Relaxed structures from a DFT study of these cases:
- the reaction O-H* + Ru(EtCp)2 → O-Ru(EtCp)* + EtCpH (Ru(EtCp)2 = bis(ethylcyclopentadienyl)ruthenium) at a full inhibitor layer of (dimethylamino)trimethylsilane (bound by SiMe3(NMe2) + H* → SiC3H9* + C2H7N; 2.8 per nm²), less one molecule per cell, on amorphous SiO2 with 4.1 OH per nm²
- bis(ethylcyclopentadienyl)ruthenium adsorbed on a full inhibitor layer of (dimethylamino)trimethylsilane (bound by SiMe3(NMe2) + H* → SiC3H9* + C2H7N; 2.8 per nm²), less one molecule per cell, on amorphous SiO2 with 4.1 OH per nm²
- the reaction O-[C3H9Si]* + Ru(EtCp)2 → O-Ru(EtCp)* + [C3H9Si]EtCp (Ru(EtCp)2 = bis(ethylcyclopentadienyl)ruthenium) at a full inhibitor layer of (dimethylamino)trimethylsilane (bound by SiMe3(NMe2) + H* → SiC3H9* + C2H7N; 2.8 per nm²), less one molecule per cell, on amorphous SiO2 with 4.1 OH per nm²
- bis(ethylcyclopentadienyl)ruthenium adsorbed on a full inhibitor layer of (dimethylamino)trimethylsilane (bound by SiMe3(NMe2) + H* → SiC3H9* + C2H7N; 2.8 per nm²) on amorphous SiO2 with 4.1 OH per nm²
- the reaction O-[C3H9Si]* + Ru(EtCp)2 → O-Ru(EtCp)* + [C3H9Si]EtCp (Ru(EtCp)2 = bis(ethylcyclopentadienyl)ruthenium) at a full inhibitor layer of (dimethylamino)trimethylsilane (bound by SiMe3(NMe2) + H* → SiC3H9* + C2H7N; 2.8 per nm²) on amorphous SiO2 with 4.1 OH per nm²
- the reaction O-H* + Ru(EtCp)2 → O-Ru(EtCp)* + EtCpH (Ru(EtCp)2 = bis(ethylcyclopentadienyl)ruthenium) at a full inhibitor layer of (dimethylamino)trimethylsilane (bound by SiMe3(NMe2) + H* → SiC3H9* + C2H7N; 2.8 per nm²) on amorphous SiO2 with 4.1 OH per nm²

They can include metastable forms and reference structures, such as a clean host or a free molecule. Learned potentials proposed many of the starting structures, and made any amorphous part.

A slab (C26H62O60RuSi33), relaxed in r2SCAN+rVV10 with the first 34 atoms held:
182
Lattice="12.0481 0 0 -0.1842 12.0409 0 0 0 32.5" pbc="T T F"
H 6.495 8.504 6
H 1.397 2.37 6.221
H 5.891 4.253 6.189
H 11.44 11.547 6.236
O 0.269 11.591 6.618
O 0.771 2.226 6.933
O 8.161 3.645 7.092
H 10.633 4.226 7.212
Si 6.606 3.958 7.436
Si 6.571 8.685 7.449
Si 0.771 0.764 7.654
O 7.192 10.182 7.744
H 2.94 4.14 7.884
Si 9.444 3.98 8.027
O 5.941 2.668 8.148
O 7.549 7.546 8.092
O 5.076 8.57 8.086
O 2.237 0.405 8.21
O 6.488 5.182 8.481
O 9.145 0.083 8.704
O 11.695 0.874 8.784
O 9.067 5.368 8.81
O 3.884 10.753 8.875
O 9.703 2.679 8.951
Si 7.654 6.183 8.968
Si 7.948 10.878 9.001
Si 3.326 0.06 9.347
Si 10.2 1.178 9.301
Si 4.285 9.267 9.312
O 8.806 9.659 9.647
O 2.968 8.441 9.835
O 6.863 11.426 10.101
O 5.329 9.28 10.562
O 2.308 11.819 10.685
Si 3.031 4.319 9.325
O 3.093 5.912 9.449
Si 5.35 2.507 9.631
O 4.474 1.154 9.665
O 4.372 3.723 10.007
O 1.791 3.673 10.141
O 6.639 2.635 10.587
O 7.422 6.41 10.588
Si 2.866 7.023 10.57
O 10.352 1.093 10.908
O 1.398 6.755 11.222
Si 9.224 9.485 11.213
O 10.683 10.104 11.468
O 11.784 3.27 11.589
O 4.122 7.054 11.607
O 9.115 3.204 11.696
Si 1.35 3.37 11.67
Si 7.135 11.483 11.709
Si 7.65 2.494 11.813
O 9.055 7.985 11.766
Si 10.503 2.357 11.917
Si 4.991 8.409 11.929
O 7.891 0.911 12.034
Si 1.973 0.352 12.097
Si 7.732 7.07 12.069
O 8.233 10.396 12.091
O 2.037 1.981 12.17
O 0.254 11.989 12.34
O 6.429 7.969 12.505
O 1.765 4.626 12.644
Si 1.189 6.163 12.725
Si 11.328 10.785 12.789
O 5.958 11.152 12.768
O 4.007 9.285 12.874
O 7.013 3.062 13.164
O 2.694 11.651 13.203
O 8.029 6.14 13.358
O 11.775 6.084 13.424
O 0.194 9.573 13.353
O 10.654 1.914 13.453
O 1.902 7.346 13.604
H 9.407 4.064 13.655
H 5.855 5.316 13.799
O 10.232 11.419 13.834
H 3.983 2.845 13.886
Si 3.34 10.341 13.899
H 4.212 5.722 14.216
Si 1.111 8.623 14.276
O 5.936 1.059 14.4
Si 5.843 11.507 14.362
Si 10.03 0.847 14.506
Si 7.093 2.175 14.527
O 9.278 4.231 14.594
C 5.199 5.532 14.643
O 8.485 1.339 14.733
Si 8.631 5.72 14.873
O 2.265 9.587 14.851
O 4.451 10.899 14.896
C 3.797 2.985 14.954
H 2.85 3.531 15.031
Si 11.465 6.525 14.988
H 5.57 6.432 15.132
O 9.899 6.745 15.102
H 1.638 0.248 15.346
O 0.107 7.969 15.345
H 3.668 1.998 15.394
O 6.911 10.959 15.441
O 6.605 3.165 15.676
Si 5.157 4.011 15.715
H 3.152 6.429 15.711
O 10.69 0.897 15.964
O 0.142 5.522 16.037
H 1.432 1.838 16.068
O 7.777 5.726 16.21
H 11.002 10.016 16.199
C 1.429 0.769 16.283
H 8.486 3.028 16.545
H 2.467 7.823 16.546
C 2.722 6.768 16.648
H 10.911 3.99 16.94
Si 11.837 0.257 16.976
H 2.256 0.556 16.967
H 4.831 0.725 16.979
H 7.328 7.73 16.952
H 5.426 8.825 17.107
H 0.469 9.996 17.091
C 11.52 10.442 17.06
Si 6.514 11.111 17.069
H 6.358 1.552 17.283
H 2.269 3.537 17.283
Si 1.25 5.817 17.254
H 4.292 10.156 17.302
H 3.502 6.723 17.409
H 9.939 7.862 17.371
C 5.793 0.646 17.488
C 8.88 3.284 17.504
C 4.953 4.201 17.544
C 5.287 9.798 17.574
H 8.873 10.488 17.57
H 8.737 0.173 17.727
C 10.165 3.852 17.702
H 5.897 4.6 17.921
H 4.141 4.844 17.86
C 8.153 11.217 17.937
H 4.793 3.215 17.987
C 1.66 4.142 17.954
C 7.727 7.894 17.951
H 10.99 10.122 17.959
C 9.18 7.525 18.06
H 0.742 3.59 18.152
H 7.555 8.935 18.241
Ru 8.659 5.36 18.258
H -0.034 7.699 18.298
H 5.159 6.639 18.381
H 5.592 0.607 18.566
C 0.613 6.893 18.644
C 11.588 0.904 18.705
C 8.175 3.235 18.729
H 5.308 9.668 18.658
H 11.787 1.968 18.811
H 7.185 2.838 18.888
H 2.203 4.235 18.898
C 7.154 6.956 18.99
H 8.069 11.111 19.022
H 10.571 0.715 19.055
C 10.256 4.162 19.09
H 1.491 7.362 19.102
C 5.701 6.848 19.303
H 0.224 0.366 19.368
H 0.104 6.335 19.427
C 9.428 7.047 19.36
H 11.114 4.581 19.591
H 5.35 7.837 19.623
C 9.036 3.773 19.739
C 8.168 6.673 19.922
H 10.38 6.965 19.854
H 5.755 4.849 20.143
C 5.346 5.833 20.38
H 4.263 5.73 20.473
H 8.021 6.245 20.901
C 8.775 3.733 21.213
H 7.78 4.135 21.425
H 5.73 6.138 21.357
H 8.729 2.676 21.499
H 9.935 5.482 21.807
H 10.808 3.957 21.935
C 9.831 4.427 22.065
H 9.573 4.366 23.123

A slab (C19H52O60RuSi33), relaxed in r2SCAN+rVV10 with the first 34 atoms held:
165
Lattice="12.0481 0 0 -0.1842 12.0409 0 0 0 32.5" pbc="T T F"
H 6.495 8.504 6
H 1.397 2.37 6.221
H 5.891 4.253 6.189
H 11.44 11.547 6.236
O 0.269 11.591 6.618
O 0.771 2.226 6.933
O 8.161 3.645 7.092
H 10.633 4.226 7.212
Si 6.606 3.958 7.436
Si 6.571 8.685 7.449
Si 0.771 0.764 7.654
O 7.192 10.182 7.744
H 2.94 4.14 7.884
Si 9.444 3.98 8.027
O 5.941 2.668 8.148
O 7.549 7.546 8.092
O 5.076 8.57 8.086
O 2.237 0.405 8.21
O 6.488 5.182 8.481
O 9.145 0.083 8.704
O 11.695 0.874 8.784
O 9.067 5.368 8.81
O 3.884 10.753 8.875
O 9.703 2.679 8.951
Si 7.654 6.183 8.968
Si 7.948 10.878 9.001
Si 3.326 0.06 9.347
Si 10.2 1.178 9.301
Si 4.285 9.267 9.312
O 8.806 9.659 9.647
O 2.968 8.441 9.835
O 6.863 11.426 10.101
O 5.329 9.28 10.562
O 2.308 11.819 10.685
Si 3.033 4.309 9.332
O 3.054 5.903 9.474
Si 5.363 2.505 9.646
O 4.472 1.158 9.663
O 4.39 3.733 10.003
O 1.807 3.635 10.152
O 7.365 6.435 10.549
Si 2.852 7.028 10.587
O 6.615 2.599 10.674
O 10.366 1.089 10.905
Si 9.198 9.485 11.219
O 1.401 6.767 11.281
O 10.646 10.112 11.49
O 11.779 3.261 11.594
O 4.122 7.055 11.607
Si 1.349 3.345 11.679
O 9.054 7.968 11.727
Si 7.111 11.469 11.71
O 9.103 3.158 11.786
Si 10.519 2.323 11.943
Si 7.645 2.416 11.893
Si 4.989 8.408 11.929
O 7.978 0.847 12.039
Si 7.711 7.084 12.002
Si 1.994 0.328 12.115
O 8.15 10.327 12.103
O 2.032 1.958 12.196
O 0.281 11.942 12.344
O 6.429 7.972 12.503
O 1.767 4.597 12.655
O 5.875 11.299 12.737
Si 1.195 6.131 12.771
Si 11.369 10.73 12.796
O 4.022 9.285 12.887
O 8.022 6.042 13.172
O 2.723 11.645 13.234
O 7.005 2.845 13.301
O 0.262 9.5 13.273
O 10.743 1.844 13.459
H 9.393 4.004 13.516
H 5.558 5.153 13.519
O 11.778 6.043 13.467
O 1.924 7.277 13.685
H 4.21 2.528 13.903
Si 3.362 10.329 13.934
O 10.315 11.346 13.89
H 3.983 5.505 14.201
Si 1.125 8.582 14.285
Si 5.924 11.352 14.383
O 9.331 4.215 14.456
C 5.042 5.388 14.452
Si 10.191 0.789 14.562
Si 7.243 2.049 14.71
Si 8.602 5.672 14.67
O 6.182 0.848 14.815
H 5.43 6.329 14.831
O 8.667 1.292 14.868
C 3.97 2.735 14.95
O 2.27 9.562 14.858
O 4.496 10.838 14.939
H 2.979 3.196 14.954
Si 11.388 6.527 15.001
O 9.805 6.733 15.039
O 7.074 10.449 15.037
O 0.039 7.981 15.31
H 1.913 0.75 15.528
H 3.925 1.788 15.477
Si 5.18 3.96 15.628
O 6.696 3.145 15.783
O 7.553 5.654 15.846
O 10.91 0.838 15.987
H 2.966 6.43 16.133
H 1.394 2.275 16.233
O -0.037 5.571 16.151
H 11.768 10.113 16.229
H 5.037 8.598 16.292
H 6.455 7.53 16.426
H 9.263 8.755 16.36
C 1.579 1.223 16.455
Si 7.099 9.913 16.628
H 2.285 7.926 16.771
C 5.985 8.439 16.81
H 10.56 3.611 16.888
H 9.469 10.439 16.863
C 2.458 6.873 16.992
C 8.869 9.539 17.01
Si 0.043 0.406 17.072
C 0.082 10.604 17.13
H 2.404 1.163 17.169
H 1.14 10.355 17.243
Ru 7.858 4.218 17.302
C 4.896 4.383 17.421
Si 0.871 6.026 17.489
H 5.439 11.538 17.529
H 7.248 0.185 17.561
H 3.922 4.85 17.562
C 9.815 3.699 17.665
C 6.491 11.309 17.717
H 8.949 1.634 17.761
H 5.638 5.103 17.803
H 3.155 6.848 17.835
H 1.733 3.71 17.874
H 5.752 8.273 17.867
H 4.937 3.484 18.039
H 11.234 7.794 18.024
H 8.993 9.22 18.049
H 11.588 10.162 17.966
C 8.956 2.644 18.143
H 9.919 5.867 18.252
C 9.489 4.892 18.405
C 1.226 4.48 18.458
C -0.061 7.232 18.58
C 11.638 0.96 18.787
H 7.582 7.133 18.785
H 6.588 11.03 18.77
H 11.516 2.035 18.895
H 0.302 4.056 18.853
H 0.644 7.964 18.985
H 10.719 0.479 19.131
C 8.103 3.178 19.147
C 8.41 4.582 19.296
H 1.867 4.725 19.311
H 11.501 6.74 19.423
H 0.394 0.641 19.459
H 7.325 2.645 19.674
C 7.887 6.99 19.823
H 8.927 7.311 19.911
C 7.726 5.53 20.228
H 6.665 5.264 20.281
H 7.283 7.643 20.455
H 8.126 5.377 21.239

A slab (C23H54O60RuSi32), relaxed in r2SCAN+rVV10 with the first 34 atoms held:
170
Lattice="12.0481 0 0 -0.1842 12.0409 0 0 0 30" pbc="T T F"
H 6.495 8.504 6
H 1.397 2.37 6.221
H 5.891 4.253 6.189
H 11.44 11.547 6.236
O 0.269 11.591 6.618
O 0.771 2.226 6.933
O 8.161 3.645 7.092
H 10.633 4.226 7.212
Si 6.606 3.958 7.436
Si 6.571 8.685 7.449
Si 0.771 0.764 7.654
O 7.192 10.182 7.744
H 2.94 4.14 7.884
Si 9.444 3.98 8.027
O 5.941 2.668 8.148
O 7.549 7.546 8.092
O 5.076 8.57 8.086
O 2.237 0.405 8.21
O 6.488 5.182 8.481
O 9.145 0.083 8.704
O 11.695 0.874 8.784
O 9.067 5.368 8.81
O 3.884 10.753 8.875
O 9.703 2.679 8.951
Si 7.654 6.183 8.968
Si 7.948 10.878 9.001
Si 3.326 0.06 9.346
Si 10.2 1.178 9.301
Si 4.285 9.267 9.312
O 8.806 9.659 9.647
O 2.968 8.441 9.835
O 6.863 11.426 10.101
O 5.329 9.28 10.562
O 2.308 11.819 10.685
Si 3.012 4.302 9.33
O 3.03 5.897 9.466
O 4.472 1.161 9.662
Si 5.359 2.515 9.66
O 4.375 3.74 9.99
O 1.795 3.613 10.151
O 7.283 6.452 10.515
Si 2.859 7.024 10.578
O 6.539 2.636 10.774
O 10.339 1.091 10.905
Si 9.216 9.47 11.207
O 1.418 6.792 11.283
O 10.706 9.989 11.475
O 11.739 3.268 11.567
O 4.139 7.043 11.59
O 9.05 3.177 11.744
Si 1.306 3.326 11.672
O 9.005 7.954 11.699
Si 7.12 11.468 11.719
Si 10.456 2.359 11.92
Si 7.663 7.08 11.941
Si 4.969 8.413 11.923
Si 7.61 2.456 11.973
Si 1.992 0.298 12.127
O 7.905 0.872 12.073
O 8.213 10.364 12.088
O 1.975 1.931 12.204
O 0.304 11.837 12.349
O 6.41 7.976 12.529
O 1.712 4.586 12.643
Si 1.187 6.132 12.754
Si 11.402 10.618 12.792
O 5.923 11.206 12.784
O 3.986 9.264 12.882
O 7.964 5.956 13.053
O 11.724 6.147 13.342
O 2.73 11.627 13.258
O 10.693 1.844 13.422
O 0.245 9.389 13.353
O 7.119 2.858 13.465
O 1.955 7.204 13.723
O 10.308 11.262 13.817
Si 3.348 10.297 13.96
Si 1.148 8.49 14.357
Si 5.932 11.316 14.428
Si 10.247 0.701 14.48
Si 8.33 6.198 14.623
H 4.414 3.525 14.714
O 9.688 7.087 14.69
O 6.123 0.84 14.813
O 8.71 1.095 14.849
Si 7.315 1.92 14.793
H 5.342 5.028 14.813
Si 11.216 6.593 14.847
H 6.652 7.637 14.829
H 0.647 3.318 14.942
O 2.275 9.511 14.897
H 1.782 1.959 15.015
O 4.513 10.758 14.957
O 7.103 10.495 15.154
C 4.759 4.31 15.394
O 8.715 4.845 15.409
O 7.103 6.965 15.353
O 0.103 7.818 15.393
C 1.19 2.655 15.617
H 8.065 4.171 15.701
O 11.138 0.743 15.805
H 3.877 4.826 15.778
O 11.35 5.381 15.903
H 10.529 4.871 15.985
O 7.123 2.878 16.082
H 1.89 3.268 16.189
H 9.918 10.189 16.43
H 9.213 8.572 16.481
H 3.206 7.091 16.632
Si 0.057 1.711 16.746
Si 5.74 3.574 16.791
Si 7.471 10.302 16.786
C 9.162 9.568 16.917
H 4.412 1.479 16.994
H 1.238 5.298 17.117
H 6.138 8.226 17.133
H 10.128 3.163 17.182
H 1.775 0.018 17.295
H 8.45 0.559 17.368
H 6.695 0.432 17.549
H 6.818 5.688 17.536
H 5.173 9.671 17.474
C 3.03 6.572 17.563
C 6.167 9.226 17.567
H 1.175 9.719 17.585
C 4.718 2.289 17.661
C 7.454 11.94 17.676
C 10.972 2.784 17.766
C 2 5.611 17.815
C 1.059 0.619 17.862
H 11.227 7.956 17.897
H 3.811 2.785 18.024
C 6.458 4.774 18.011
H 9.432 9.496 17.974
H 11.502 3.642 18.182
H 0.248 11.979 18.441
H 5.226 1.859 18.527
H 7.297 4.303 18.531
C 0.901 9.234 18.509
H 1.633 1.228 18.566
H 10.552 2.21 18.597
H 6.384 9.119 18.634
C 11.883 8.3 18.679
H 7.573 11.742 18.746
H 5.71 5.055 18.754
C 3.781 6.739 18.768
H 4.622 7.402 18.892
H 9.501 6.685 18.998
H 10.829 5.53 19.052
Ru 1.721 7.325 19.113
C 2.126 5.186 19.176
H 1.497 4.463 19.679
C 10.119 6.084 19.668
C 3.227 5.882 19.775
C 1.553 9.391 19.771
C 11.864 7.87 20.045
H 2.4 10.03 19.972
H 9.464 5.37 20.171
C 10.858 6.957 20.675
C 0.887 8.547 20.715
H 5.379 7.112 21.134
H 4.43 4.808 21.154
C 3.753 5.674 21.16
H 10.131 7.565 21.23
H 11.361 6.333 21.419
C 4.49 6.882 21.725
H 3.844 7.761 21.713
H 2.921 5.402 21.816
H 1.135 8.442 21.762
H 4.814 6.699 22.75

A slab (C23H54O60RuSi32), relaxed in r2SCAN+rVV10 with the first 34 atoms held:
170
Lattice="12.0481 0 0 -0.1842 12.0409 0 0 0 30" pbc="T T F"
H 6.495 8.504 6
H 1.397 2.37 6.221
H 5.891 4.253 6.189
H 11.44 11.547 6.236
O 0.269 11.591 6.618
O 0.771 2.226 6.933
O 8.161 3.645 7.092
H 10.633 4.226 7.212
Si 6.606 3.958 7.436
Si 6.571 8.685 7.449
Si 0.771 0.764 7.654
O 7.192 10.182 7.744
H 2.94 4.14 7.884
Si 9.444 3.98 8.027
O 5.941 2.668 8.148
O 7.549 7.546 8.092
O 5.076 8.57 8.086
O 2.237 0.405 8.21
O 6.488 5.182 8.481
O 9.145 0.083 8.704
O 11.695 0.874 8.784
O 9.067 5.368 8.81
O 3.884 10.753 8.875
O 9.703 2.679 8.951
Si 7.654 6.183 8.968
Si 7.948 10.878 9.001
Si 3.326 0.06 9.346
Si 10.2 1.178 9.301
Si 4.285 9.267 9.312
O 8.806 9.659 9.647
O 2.968 8.441 9.835
O 6.863 11.426 10.101
O 5.329 9.28 10.562
O 2.308 11.819 10.685
Si 3.012 4.304 9.327
O 3.036 5.9 9.457
O 4.471 1.161 9.661
Si 5.355 2.516 9.657
O 4.373 3.741 9.99
O 1.793 3.618 10.147
O 7.286 6.453 10.514
Si 2.857 7.021 10.574
O 6.539 2.636 10.764
O 10.338 1.098 10.907
Si 9.211 9.48 11.213
O 1.413 6.782 11.27
O 10.689 10.019 11.506
O 11.737 3.277 11.554
O 4.138 7.04 11.586
O 9.042 3.186 11.736
Si 1.304 3.33 11.667
O 9.007 7.961 11.701
Si 7.113 11.474 11.719
Si 10.451 2.374 11.914
Si 7.669 7.079 11.94
Si 4.97 8.408 11.92
Si 7.604 2.461 11.965
Si 1.994 0.297 12.127
O 7.901 0.877 12.072
O 8.199 10.365 12.093
O 1.971 1.932 12.194
O 0.311 11.834 12.374
O 6.41 7.966 12.529
O 1.714 4.585 12.641
Si 1.181 6.132 12.746
Si 11.384 10.638 12.831
O 5.911 11.216 12.778
O 3.99 9.26 12.879
O 7.98 5.951 13.044
O 11.722 6.134 13.339
O 2.745 11.632 13.252
O 10.685 1.879 13.422
O 7.092 2.871 13.447
O 0.189 9.391 13.409
O 1.943 7.219 13.701
O 10.312 11.316 13.861
Si 3.348 10.292 13.953
Si 1.131 8.481 14.372
Si 5.922 11.323 14.423
Si 10.225 0.764 14.5
H 4.365 3.453 14.54
H 5.319 4.936 14.632
Si 8.334 6.18 14.619
O 9.697 7.054 14.712
O 6.095 0.849 14.802
O 8.678 1.138 14.845
H 1.853 1.88 14.818
Si 7.275 1.944 14.782
H 6.634 7.595 14.779
Si 11.226 6.549 14.859
O 2.262 9.517 14.878
O 4.512 10.747 14.958
H 0.774 3.259 15.107
O 7.108 10.518 15.14
C 4.684 4.258 15.208
O 7.092 6.947 15.327
O 8.695 4.82 15.406
O 0.11 7.773 15.411
H 3.791 4.814 15.5
C 1.366 2.479 15.591
H 8.027 4.172 15.716
O 11.056 0.883 15.855
H 10.513 4.806 15.922
O 11.347 5.302 15.878
O 7.04 2.909 16.064
H 2.154 2.979 16.156
H 9.349 8.701 16.339
H 9.969 10.353 16.43
H 1.408 11.369 16.511
Si 0.312 1.442 16.714
Si 5.603 3.579 16.678
Si 7.516 10.317 16.759
H 4.356 1.432 16.879
H 4.182 7.041 16.891
C 9.24 9.657 16.851
H 6.3 8.174 17.129
C 1.054 11.995 17.336
H 8.391 0.607 17.364
H 6.729 5.66 17.421
C 3.217 7.012 17.375
C 4.632 2.25 17.549
H 5.272 9.565 17.514
H 6.646 0.385 17.556
H 2.783 4.817 17.558
H 2.709 9.179 17.623
C 6.291 9.172 17.565
C 2.48 5.838 17.725
C 7.433 11.942 17.671
H 11.173 3.334 17.789
C 2.442 8.143 17.775
H 2.111 0.251 17.924
C 6.155 4.862 17.894
H 9.491 9.508 17.904
H 3.711 2.675 17.959
H 11.646 8.945 17.95
H 0.417 11.375 17.972
C 11.705 2.446 18.137
C 1.256 6.247 18.331
H 5.195 1.838 18.39
H 5.29 5.324 18.381
C 1.225 7.676 18.368
H 6.55 9.067 18.622
H 6.773 4.404 18.671
H 0.479 5.588 18.681
H 7.57 11.74 18.738
H 11.022 1.857 18.755
H 0.476 2.787 18.777
C 0.095 8.534 18.836
H 10.623 7.013 19.12
H 0.5 9.389 19.387
Ru 2.926 6.966 19.538
C 11.124 7.797 19.693
H 2.663 10.296 19.754
H 10.356 8.479 20.062
H 5.765 7.175 20.222
H 5.063 9.753 20.224
H 11.606 7.329 20.555
C 4.787 7.078 20.671
C 3.124 10.547 20.71
H 3.451 11.588 20.673
H 4.515 4.858 20.817
C 4.126 5.851 20.982
C 4.298 9.619 20.993
C 3.941 8.167 21.059
H 2.356 10.47 21.483
C 2.862 6.172 21.564
C 2.75 7.596 21.613
H 2.126 5.465 21.914
H 4.766 9.905 21.943
H 1.91 8.146 22.009

A slab (C9H36O60Si32), relaxed in r2SCAN+rVV10 with the first 34 atoms held:
137
Lattice="12.0481 0 0 -0.1842 12.0409 0 0 0 27.5" pbc="T T F"
H 6.495 8.504 6
H 1.397 2.37 6.221
H 5.891 4.253 6.189
H 11.44 11.547 6.235
O 0.269 11.591 6.618
O 0.771 2.226 6.933
O 8.161 3.645 7.092
H 10.633 4.226 7.212
Si 6.606 3.958 7.436
Si 6.571 8.685 7.449
Si 0.771 0.764 7.654
O 7.192 10.182 7.743
H 2.94 4.14 7.884
Si 9.444 3.98 8.027
O 5.941 2.668 8.148
O 7.549 7.546 8.092
O 5.076 8.57 8.086
O 2.237 0.405 8.21
O 6.488 5.182 8.481
O 9.145 0.083 8.704
O 11.695 0.874 8.784
O 9.067 5.368 8.81
O 3.884 10.753 8.875
O 9.703 2.679 8.951
Si 7.654 6.183 8.968
Si 7.948 10.878 9
Si 3.326 0.06 9.347
Si 10.2 1.178 9.301
Si 4.285 9.267 9.312
O 8.806 9.659 9.647
O 2.968 8.441 9.835
O 6.863 11.426 10.101
O 5.329 9.28 10.562
O 2.308 11.819 10.685
Si 3.013 4.302 9.327
O 3.041 5.898 9.452
O 4.472 1.161 9.661
Si 5.356 2.515 9.656
O 4.373 3.74 9.991
O 1.796 3.616 10.148
O 7.29 6.453 10.516
Si 2.86 7.019 10.569
O 6.542 2.638 10.758
O 10.337 1.1 10.907
Si 9.212 9.479 11.212
O 1.414 6.775 11.26
O 10.693 10.014 11.501
O 11.738 3.276 11.556
O 4.138 7.038 11.584
O 9.041 3.187 11.745
Si 1.306 3.326 11.669
O 9.008 7.962 11.704
Si 7.114 11.476 11.719
Si 10.451 2.374 11.916
Si 7.671 7.078 11.943
Si 4.971 8.406 11.919
Si 7.601 2.463 11.965
Si 1.994 0.294 12.13
O 7.899 0.88 12.072
O 8.203 10.368 12.091
O 1.97 1.929 12.201
O 0.31 11.832 12.373
O 6.41 7.962 12.531
O 1.717 4.583 12.642
Si 1.185 6.13 12.737
Si 11.379 10.64 12.828
O 5.916 11.215 12.782
O 3.991 9.258 12.878
O 7.986 5.951 13.046
O 11.728 6.134 13.335
O 2.741 11.624 13.256
O 10.689 1.878 13.424
O 7.07 2.878 13.439
O 0.182 9.396 13.418
O 1.946 7.224 13.684
O 10.297 11.317 13.847
Si 3.353 10.287 13.955
Si 1.133 8.482 14.363
Si 5.928 11.326 14.427
Si 10.209 0.763 14.493
Si 8.353 6.159 14.621
H 4.246 3.526 14.661
O 9.714 7.036 14.718
O 6.085 0.853 14.804
O 8.664 1.153 14.829
Si 7.259 1.953 14.776
H 5.204 5.008 14.774
H 6.632 7.548 14.82
H 1.889 1.812 14.934
Si 11.244 6.54 14.861
O 2.27 9.505 14.882
O 4.519 10.74 14.956
O 7.122 10.536 15.147
H 0.799 3.191 15.166
C 4.611 4.293 15.349
O 8.725 4.79 15.387
O 7.116 6.91 15.355
O 0.135 7.76 15.416
C 1.368 2.414 15.682
H 8.046 4.162 15.713
H 3.738 4.825 15.737
O 11.026 0.861 15.855
H 10.569 4.779 15.927
O 11.39 5.294 15.877
O 7.025 2.919 16.058
H 2.128 2.917 16.282
H 9.29 8.63 16.325
H 9.972 10.254 16.386
H 1.344 11.296 16.551
Si 5.608 3.559 16.737
Si 0.265 1.377 16.759
C 9.232 9.588 16.837
Si 7.533 10.32 16.766
H 4.397 1.396 16.926
H 6.198 8.246 17.118
H 8.54 0.565 17.35
C 0.968 11.905 17.377
H 6.785 0.457 17.536
H 6.733 5.642 17.469
H 5.25 9.698 17.476
C 4.669 2.207 17.604
C 6.239 9.241 17.56
C 7.538 11.955 17.663
H 11.122 3.27 17.83
H 9.519 9.434 17.881
H 2.009 0.138 17.998
H 3.746 2.621 18.02
C 6.19 4.83 17.955
H 0.306 11.275 17.978
C 11.62 2.362 18.177
H 5.239 1.789 18.436
H 5.337 5.272 18.475
H 6.462 9.123 18.624
H 10.894 1.771 18.742
H 6.841 4.378 18.707
H 7.657 11.761 18.734
H 0.362 2.668 18.867
